Relaxed structures from a DFT study of gaseous Sn(SiH3)3; name: tris(silyl)tin

They can include metastable forms and fragments. An ion may have rearranged or come apart. Learned potentials proposed many of the starting structures.

The neutral form of Sn(SiH3)3 (9 H, 3 Si and 1 Sn atoms, doublet), relaxed in ωB97X-D3(BJ):
13
pbc="F F F"
Sn -0.195 -0.371 0.59
Si -1.369 -1.498 -1.345
H -0.943 -2.92 -1.434
H -1.053 -0.831 -2.638
H -2.84 -1.45 -1.14
Si -0.987 1.999 0.979
H -0.648 2.884 -0.17
H -0.345 2.551 2.201
H -2.462 2.014 1.163
Si 2.323 -0.562 0.464
H 2.868 0.165 -0.716
H 2.715 -1.992 0.355
H 2.936 0.011 1.691

The cation of Sn(SiH3)3 (9 H, 3 Si and 1 Sn atoms, charge +1, singlet), relaxed in ωB97X-D3(BJ):
13
pbc="F F F"
Sn -0.027 -0.051 0.09
Si -1.423 -1.562 -1.424
H -0.891 -2.935 -1.297
H -1.177 -0.981 -2.766
H -2.834 -1.435 -1.004
Si -1.039 2.106 1.012
H -0.772 3.073 -0.081
H -0.315 2.444 2.255
H -2.483 1.868 1.215
Si 2.442 -0.58 0.475
H 3.09 0.058 -0.697
H 2.585 -2.051 0.468
H 2.843 0.045 1.753

The anion of Sn(SiH3)3 (9 H, 3 Si and 1 Sn atoms, charge -1, singlet), relaxed in ωB97X-D3(BJ):
13
pbc="F F F"
Sn -0.447 -0.856 1.369
Si -1.184 -1.321 -1.058
H -0.825 -2.7 -1.541
H -0.636 -0.411 -2.118
H -2.673 -1.26 -1.259
Si -0.863 1.645 0.899
H -0.36 2.18 -0.41
H -0.253 2.56 1.925
H -2.318 2.027 0.913
Si 1.945 -0.516 0.469
H 2.088 0.291 -0.788
H 2.659 -1.803 0.157
H 2.867 0.164 1.444
